Relaxed surfaces of YNaSr2Os4Si4 (P4/mmm)

Miller indices refer to the conventional cell with roughly a = 4.2 Å, c = 14.8 Å. A slab's termination, or an adsorbate's site, needn't be the most stable one. Unless it was free, the lattice is the bulk crystal's, which may come from another functional.

A (001) slab (1 Na, 4 Os, 4 Si, 2 Sr and 1 Y atoms), relaxed in r2SCAN with the first 5 atoms held:
12
Lattice="4.2193 0 0 0 4.2193 0 0 0 27.7293" pbc="T T F"
Y 0 0 12.575
Si 2.11 2.11 13.812
Os 2.11 0 14.925
Os 0 2.11 14.925
Si 0 0 16.034
Sr 2.11 2.11 7.737
Si 0 0 9.088
Os 2.11 0 10.213
Os 0 2.11 10.213
Si 2.11 2.11 11.322
Sr 2.11 2.11 17.468
Na 0 0 20.298

A (113) slab (5 Na, 20 Os, 20 Si, 10 Sr and 5 Y atoms), relaxed in r2SCAN with the first 24 atoms held:
60
Lattice="5.9669 0 0 2.9835 17.3891 0 0 0 27.6883" pbc="T T F"
Sr 2.983 1.108 11.488
Y 5.967 12.782 11.537
Os 4.475 15.565 11.467
Os 7.459 15.565 11.467
Sr 5.967 7.067 11.586
Os 4.475 10 11.606
Os 7.459 10 11.606
Si 2.983 13.843 12.174
Si 2.983 8.281 12.315
Na 5.967 3.32 12.816
Si 5.967 15.748 13.317
Si 5.967 10.186 13.458
Os 4.475 14.029 14.025
Os 7.459 14.029 14.025
Sr 2.983 16.962 14.046
Sr 2.983 5.531 14.144
Y 2.983 11.247 14.095
Os 1.492 8.464 14.164
Os 4.475 8.464 14.164
Si 5.967 12.307 14.732
Si 5.967 6.746 14.872
Na 2.983 1.784 15.374
Si 2.983 14.212 15.875
Si 2.983 8.65 16.016
Na 5.967 6.488 7.784
Si 2.983 1.121 8.258
Si 5.967 13.157 8.468
Sr 5.967 2.469 8.598
Sr 2.983 8.788 8.9
Os 4.287 17.024 8.988
Os 7.647 17.024 8.988
Os 4.401 11.558 9.143
Os 7.533 11.558 9.143
Y 2.983 14.22 9.099
Si 5.967 15.373 9.582
Si 5.967 9.855 9.735
Na 2.983 4.816 9.847
Si 2.983 17.383 10.943
Si 2.983 11.735 11.004
Y 5.967 9.753 16.63
Os 4.494 12.515 16.598
Os 7.44 12.515 16.598
Sr 5.967 15.432 16.625
Sr 5.967 4.011 16.734
Os 1.468 6.95 16.741
Os 4.499 6.95 16.741
Si 2.983 10.781 17.168
Si 2.983 5.149 17.258
Na 5.967 0.38 18.047
Si 5.967 12.653 18.48
Si 5.967 7.142 18.641
Y 2.983 8.281 19.078
Os 4.362 10.972 19.066
Os 7.572 10.972 19.066
Os 1.681 5.484 19.221
Os 4.286 5.484 19.221
Sr 2.983 13.776 19.293
Sr 2.983 2.643 19.579
Si 5.967 9.39 19.7
Si 5.967 4.002 19.966

A (101) slab (3 Na, 12 Os, 12 Si, 6 Sr and 3 Y atoms), relaxed in r2SCAN with the first 15 atoms held:
36
Lattice="4.2193 0 0 0 15.4943 0 0 0 27.8189" pbc="T T F"
Si 0 9.868 11.76
Sr 2.11 2.967 11.999
Os 2.11 10.935 12.062
Y 0 13.196 12.702
Os 2.11 15.458 13.342
Sr 2.11 7.931 13.404
Si 0 1.03 13.643
Os 0 10.361 14.092
Si 2.11 11.432 14.395
Na 0 4.875 14.732
Si 2.11 13.812 15.068
Os 0 14.883 15.371
Si 0 8.719 15.82
Sr 2.11 1.818 16.059
Os 2.11 9.786 16.122
Si 0 11.626 7.521
Os 2.11 12.124 8.139
Y 0 14.432 8.68
Sr 2.11 9.293 9.185
Os 2.11 1.1 9.379
Na 0 5.24 9.428
Si 0 2.106 9.506
Os 0 11.567 10.043
Si 2.11 12.609 10.427
Si 2.11 14.946 11.051
Os 0 0.538 11.326
Y 0 12.039 16.726
Os 2.11 14.314 17.377
Si 0 15.381 17.709
Sr 2.11 6.986 17.776
Os 0 9.296 18.071
Si 2.11 10.272 18.483
Na 0 3.443 18.944
Si 2.11 12.625 19.122
Os 0 13.666 19.297
Sr 2.11 0.119 20.306

A (212) slab (6 Na, 24 Os, 24 Si, 12 Sr and 6 Y atoms), relaxed in r2SCAN with the first 26 atoms held:
72
Lattice="9.4345 0 0 1.8869 15.379 0 0 0 26.2435" pbc="T T F"
Si 9.435 13.415 11.227
Si 3.774 5.205 11.358
Si 0.943 0.421 11.596
Os 8.491 4.13 11.63
Sr 6.604 6.809 11.926
Os 7.548 14.721 11.869
Y 3.774 1.852 12.207
Na 9.435 9.542 12.207
Os 1.887 4.362 12.545
Sr 2.83 12.274 12.489
Si 6.604 3.283 12.818
Os 10.378 14.953 12.784
Si 5.661 13.878 13.056
Si 9.435 5.668 13.188
Si 6.604 0.884 13.425
Os 4.717 4.593 13.46
Os 3.774 15.184 13.698
Sr 2.83 7.273 13.755
Y 9.435 2.315 14.036
Na 5.661 10.005 14.036
Sr 8.491 12.737 14.318
Os 7.548 4.825 14.374
Os 4.717 0.037 14.613
Si 2.83 3.746 14.647
Si 1.887 14.341 14.885
Si 5.661 6.131 15.017
Sr 4.895 4.878 7.643
Si 1.767 4.107 7.74
Si 8.119 0.156 8.211
Os 7.164 2.395 8.276
Os 5.839 13.908 8.398
Na 7.462 8.248 8.464
Sr 10.213 11.895 8.462
Y 1.921 0.931 8.727
Os 9.346 3.35 8.92
Si 4.824 2.315 9.204
Si 3.754 13.158 9.211
Os 8.353 14.175 9.185
Si 7.538 4.764 9.521
Os 2.888 3.601 9.747
Si 4.642 0.096 9.909
Os 1.843 14.393 9.911
Sr 0.958 6.269 10.015
Na 3.755 9.091 10.066
Sr 6.601 11.833 10.466
Y 7.559 1.44 10.73
Os 5.679 3.926 10.704
Si 0.968 2.816 11.004
Os 4.673 14.463 10.969
Si 2.806 1.351 15.24
Os 0.988 5.083 15.275
Os 7.53 0.242 15.54
Y 5.649 2.727 15.513
Sr 8.494 7.713 15.777
Na 1.905 10.455 16.178
Sr 4.703 13.278 16.229
Si 8.566 4.072 16.335
Os 3.817 5.153 16.332
Os 0.886 0.566 16.496
Si 7.557 14.782 16.722
Si 8.385 1.853 17.04
Si 1.906 6.389 17.033
Os 6.743 5.371 17.058
Os 3.862 0.817 17.323
Y 1.853 3.236 17.516
Os 9.256 5.638 17.846
Sr 4.882 7.652 17.781
Na 7.634 11.298 17.78
Os 6.045 1.772 17.967
Si 5.089 4.011 18.032
Si 2.007 0.06 18.503
Sr 10.2 14.668 18.6

A (214) slab (7 Na, 28 Os, 28 Si, 14 Sr and 7 Y atoms), relaxed in r2SCAN with the first 34 atoms held:
84
Lattice="9.4345 0 0 3.7738 16.7104 0 0 0 26.7449" pbc="T T F"
Si 0.943 1.879 11.406
Sr 8.491 14.492 11.366
Os 1.887 5.932 11.469
Si 11.321 16.181 11.568
Y 3.774 3.409 11.689
Na 5.661 11.764 11.689
Si 9.435 7.347 11.81
Os 5.661 0.886 11.909
Si 6.604 4.939 11.972
Sr 2.83 9.037 12.012
Os 4.717 6.358 12.311
Os 8.491 1.312 12.75
Sr 4.717 15.344 13.049
Si 6.604 2.731 13.09
Os 7.548 6.784 13.153
Si 3.774 0.323 13.251
Y 9.435 4.261 13.372
Na 11.321 12.617 13.372
Si 5.661 8.199 13.494
Os 1.887 1.739 13.592
Si 2.83 5.791 13.655
Sr 8.491 9.889 13.696
Os 10.378 7.21 13.994
Os 4.717 2.165 14.434
Sr 10.378 16.196 14.733
Si 2.83 3.584 14.773
Os 3.774 7.636 14.836
Si 9.435 1.176 14.935
Y 5.661 5.114 15.056
Na 7.548 13.469 15.056
Si 11.321 9.052 15.177
Os 7.548 2.591 15.276
Si 8.491 6.643 15.339
Sr 4.717 10.741 15.379
Sr 6.666 13.002 7.719
Os 5.097 15.747 7.878
Si 8.578 0.015 8.054
Os 9.749 4.345 8.219
Si 9.378 14.56 8.244
Si 7.592 5.277 8.441
Na 3.868 9.836 8.358
Y 1.839 1.747 8.487
Sr 10.348 7.2 8.539
Os 7.495 15.864 8.639
Si 4.599 3.287 8.714
Os 2.748 4.638 9.04
Sr 12.321 13.749 9.244
Os 10.414 16.355 9.326
Si 4.745 1.052 9.675
Os 5.661 5.065 9.737
Na 9.527 11.04 9.731
Y 7.574 2.557 10.021
Si 3.776 6.542 10.088
Si 5.685 15.237 10.079
Os 0.009 0.022 10.248
Sr 6.631 8.127 10.301
Si 0.933 4.068 10.431
Os 8.487 5.488 10.635
Os 2.861 0.488 11.079
Os 6.573 8.035 15.666
Os 0.947 3.034 16.11
Si 8.501 4.455 16.314
Sr 2.804 0.396 16.444
Os 9.425 8.501 16.497
Si 5.658 1.98 16.657
Y 1.861 5.966 16.724
Si 7.524 9.996 16.666
Os 3.774 3.458 17.008
Na 3.681 14.193 17.014
Si 4.689 7.47 17.07
Os 2.795 8.878 17.419
Sr 10.322 11.484 17.501
Os 6.687 3.884 17.705
Si 4.836 5.236 18.031
Os 5.714 9.37 18.106
Sr 8.521 1.322 18.205
Si 1.842 3.245 18.304
Y 7.596 6.776 18.258
Na 9.34 15.397 18.387
Os 9.12 4.178 18.526
Si 3.83 10.673 18.501
Si 10.291 8.508 18.691
Os 8.111 9.486 18.867
Sr 6.543 12.231 19.026

A (111) slab (8 Na, 32 Os, 32 Si, 16 Sr and 8 Y atoms), relaxed in r2SCAN with the first 38 atoms held:
96
Lattice="5.9669 0 0 0 30.4087 0 0 0 27.1019" pbc="T T F"
Sr 0 4.195 11.582
Os 1.492 12.022 11.627
Os 4.475 12.022 11.627
Sr 2.983 19.399 11.582
Os 1.492 27.226 11.627
Os 4.475 27.226 11.627
Na 2.983 6.724 12.088
Na 0 21.928 12.088
Os 1.492 1.426 12.549
Os 4.475 1.426 12.549
Os 1.492 16.631 12.549
Os 4.475 16.631 12.549
Sr 0 9.253 12.594
Sr 2.983 24.458 12.594
Si 2.983 10.642 12.872
Si 0 25.846 12.872
Si 0 12.82 13.308
Si 2.983 28.025 13.308
Y 2.983 14.034 13.551
Y 0 29.238 13.551
Si 2.983 0.042 13.794
Si 0 15.247 13.794
Si 0 2.221 14.23
Si 2.983 17.425 14.23
Sr 2.983 3.609 14.508
Sr 0 18.814 14.508
Os 1.492 11.436 14.553
Os 4.475 11.436 14.553
Os 1.492 26.641 14.553
Os 4.475 26.641 14.553
Na 0 6.139 15.014
Na 2.983 21.343 15.014
Os 1.492 0.841 15.475
Os 4.475 0.841 15.475
Sr 2.983 8.668 15.52
Os 1.492 16.045 15.475
Os 4.475 16.045 15.475
Sr 0 23.872 15.52
Y 0 0.092 7.494
Si 2.983 0.105 8.248
Si 0 15.324 8.279
Sr 0 19.276 8.272
Si 0 3.055 8.385
Sr 2.983 4.223 8.374
Si 2.983 18.122 8.361
Os 1.524 13.519 8.899
Os 4.443 13.519 8.899
Os 1.598 28.617 8.858
Os 4.369 28.617 8.858
Na 0 7.193 8.998
Na 2.983 22.459 9.025
Sr 0 25.845 8.998
Sr 2.983 10.62 9.092
Os 1.517 1.658 9.493
Os 4.449 1.658 9.493
Os 1.478 16.774 9.493
Os 4.489 16.774 9.493
Si 0 11.858 9.652
Si 2.983 26.87 9.742
Si 0 28.7 10.562
Si 2.983 13.517 10.684
Si 0 0.576 10.969
Y 0 14.555 11.043
Si 2.983 15.771 10.993
Y 2.983 29.78 11.034
Si 2.983 2.68 11.144
Si 0 17.854 11.083
Si 0 10.183 15.958
Si 2.983 25.417 16.019
Si 2.983 12.287 16.132
Y 0 13.492 16.068
Si 0 27.5 16.109
Y 2.983 28.716 16.059
Si 0 29.754 16.418
Si 2.983 14.572 16.54
Si 2.983 1.005 17.45
Si 0 16.401 17.36
Os 1.466 11.205 17.609
Os 4.501 11.205 17.609
Os 1.505 26.497 17.608
Os 4.462 26.497 17.608
Sr 0 2.243 18.01
Na 2.983 5.669 18.103
Sr 2.983 17.427 18.104
Na 0 20.813 18.077
Os 1.385 14.655 18.244
Os 4.582 14.655 18.244
Os 1.459 29.753 18.203
Os 4.508 29.753 18.203
Sr 0 8.64 18.728
Si 2.983 9.808 18.717
Si 0 25.15 18.741
Sr 2.983 23.996 18.83
Si 2.983 27.947 18.823
Si 0 12.758 18.854
Y 2.983 12.771 19.607

A (310) slab (8 Na, 32 Os, 32 Si, 16 Sr and 8 Y atoms), relaxed in r2SCAN:
96
Lattice="13.3425 0 0 0 14.9088 0 0 0 26.074" pbc="T T F"
Na 11.073 11.522 6.257
Os 2.278 2.336 7.953
Sr 6.755 10.506 7.976
Sr 6.577 4.365 8.093
Os 8.943 12.616 8.084
Si 0.099 3.083 8.193
Si 13.206 11.577 8.421
Si 6.79 13.653 8.386
Si 6.383 1.099 8.55
Y 13.137 14.883 8.651
Os 4.516 2.33 9.106
Os 11.444 2.376 9.126
Os 11.234 12.607 9.056
Os 4.797 12.618 9.191
Sr 2.692 10.347 9.295
Na 9.144 7.66 9.42
Si 9.295 3.202 9.5
Sr 2.623 4.859 9.508
Y 9.336 0.05 9.725
Si 2.705 13.574 9.736
Si 2.657 1.065 9.855
Si 9.333 11.26 9.891
Os 7.287 2.347 10.313
Os 0.722 2.312 10.39
Os 0.667 12.548 10.399
Os 7.377 12.519 10.45
Na 5.37 7.52 10.67
Sr 11.963 4.84 10.823
Si 5.304 3.575 10.981
Si 12.033 1.253 11.105
Sr 12.012 9.972 11.053
Si 5.368 11.391 11.071
Si 12 13.662 11.103
Y 5.321 14.815 11.165
Os 3.349 2.368 11.714
Os 9.992 2.374 11.653
Os 3.323 12.46 11.747
Os 10.012 12.554 11.762
Si 1.353 3.534 12.339
Sr 7.996 4.935 12.28
Na 1.382 7.566 12.286
Si 7.98 1.296 12.36
Si 1.34 11.357 12.423
Si 8.002 13.693 12.405
Y 1.349 14.874 12.426
Sr 7.993 9.902 12.456
Os 5.975 2.423 12.989
Os 12.679 2.439 13.022
Os 6.033 12.486 13.085
Os 12.671 12.469 13.052
Y 10.659 0.035 13.648
Sr 4.015 5.007 13.618
Si 4.006 1.216 13.669
Si 10.668 3.552 13.651
Si 10.655 11.374 13.735
Si 4.029 13.613 13.714
Na 10.626 7.343 13.788
Sr 4.012 9.974 13.794
Os 1.996 2.355 14.312
Os 8.685 2.449 14.327
Os 2.016 12.535 14.42
Os 8.659 12.541 14.36
Y 6.687 0.094 14.909
Si 0.008 1.247 14.971
Si 6.64 3.518 15.003
Sr 13.338 4.937 15.021
Si 13.318 13.655 14.969
Si 6.705 11.334 15.093
Sr 0.046 10.069 15.251
Na 6.639 7.389 15.404
Os 4.632 2.389 15.623
Os 11.341 2.361 15.675
Os 11.286 12.597 15.684
Os 4.722 12.561 15.761
Si 2.675 3.649 16.183
Si 9.351 13.844 16.219
Si 9.303 1.334 16.338
Y 2.672 14.859 16.349
Sr 9.385 10.05 16.566
Si 2.713 11.707 16.574
Na 2.864 7.249 16.654
Sr 9.316 4.562 16.779
Os 7.211 2.291 16.883
Os 0.564 12.532 16.948
Os 0.774 2.302 17.018
Os 7.492 12.578 16.968
Y 12.214 0.026 17.423
Si 5.625 13.809 17.524
Si 5.218 1.256 17.688
Si 12.145 3.332 17.653
Si 11.909 11.826 17.881
Os 3.065 2.293 17.99
Sr 5.431 10.544 17.981
Sr 5.253 4.403 18.098
Os 9.73 12.573 18.121
Na 0.936 3.387 19.817

A (103) slab (4 Na, 16 Os, 16 Si, 8 Sr and 4 Y atoms), relaxed in r2SCAN with the first 29 atoms held:
48
Lattice="4.2193 0 0 0 19.5574 0 0 0 32.051" pbc="T T F"
Os 0 11.791 12.376
Y 0 8.634 12.463
Os 0 5.478 12.551
Si 2.11 6.326 13.271
Si 0 3.267 13.441
Os 2.11 10.426 13.984
Sr 2.11 13.716 14.01
Sr 2.11 0.822 14.133
Na 0 17.048 14.071
Os 2.11 4.112 14.159
Si 0 11.271 14.702
Si 2.11 8.212 14.872
Os 0 9.06 15.592
Y 0 5.904 15.68
Os 0 2.747 15.767
Si 2.11 3.595 16.487
Si 0 0.536 16.658
Os 2.11 7.695 17.201
Sr 2.11 10.985 17.227
Na 0 14.317 17.288
Sr 2.11 17.649 17.349
Os 2.11 1.381 17.375
Si 0 8.54 17.918
Si 2.11 5.481 18.089
Os 0 6.33 18.809
Y 0 3.173 18.896
Os 0 0.016 18.983
Si 2.11 0.864 19.704
Si 0 17.363 19.874
Sr 2.11 6.968 7.786
Os 0 8.26 9.493
Si 2.11 9.157 10.068
Si 0 6.036 10.219
Sr 2.11 3.637 10.954
Os 2.11 6.869 10.967
Si 2.11 11.034 11.655
Os 2.11 5.001 20.417
Sr 2.11 8.268 20.473
Os 2.11 18.212 20.491
Na 0 11.982 20.69
Si 2.11 2.783 21.204
Si 0 5.812 21.156
Y 0 0.393 22.031
Os 0 3.551 22.001
Os 2.11 2.246 23.484
Sr 2.11 5.258 23.701
Na 0 8.961 23.792
Si 0 2.446 24.262

A (100) slab (3 Na, 12 Os, 12 Si, 6 Sr and 3 Y atoms), relaxed in r2SCAN with the first 12 atoms held:
36
Lattice="4.2193 0 0 0 14.9088 0 0 0 25.9481" pbc="T T F"
Y 0 0 11.919
Os 2.11 2.35 11.919
Si 0 3.459 11.919
Na 0 7.454 11.919
Si 0 11.45 11.919
Os 2.11 12.559 11.919
Si 2.11 1.237 14.029
Os 0 2.35 14.029
Sr 2.11 4.875 14.029
Sr 2.11 10.034 14.029
Os 0 12.559 14.029
Si 2.11 13.672 14.029
Na 0 7.454 7.344
Si 0 3.289 7.614
Si 0 11.619 7.614
Y 0 0 7.77
Os 2.11 2.294 7.775
Os 2.11 12.615 7.775
Sr 2.11 4.825 9.661
Sr 2.11 10.084 9.661
Os 0 2.333 9.82
Os 0 12.576 9.82
Si 2.11 1.211 9.859
Si 2.11 13.698 9.859
Y 0 0 16.121
Os 2.11 2.352 16.117
Si 0 3.473 16.134
Si 0 11.436 16.134
Os 2.11 12.557 16.117
Na 0 7.454 16.437
Os 0 2.278 18.139
Os 0 12.631 18.139
Si 2.11 1.226 18.259
Si 2.11 13.683 18.259
Sr 2.11 4.51 18.526
Sr 2.11 10.399 18.526
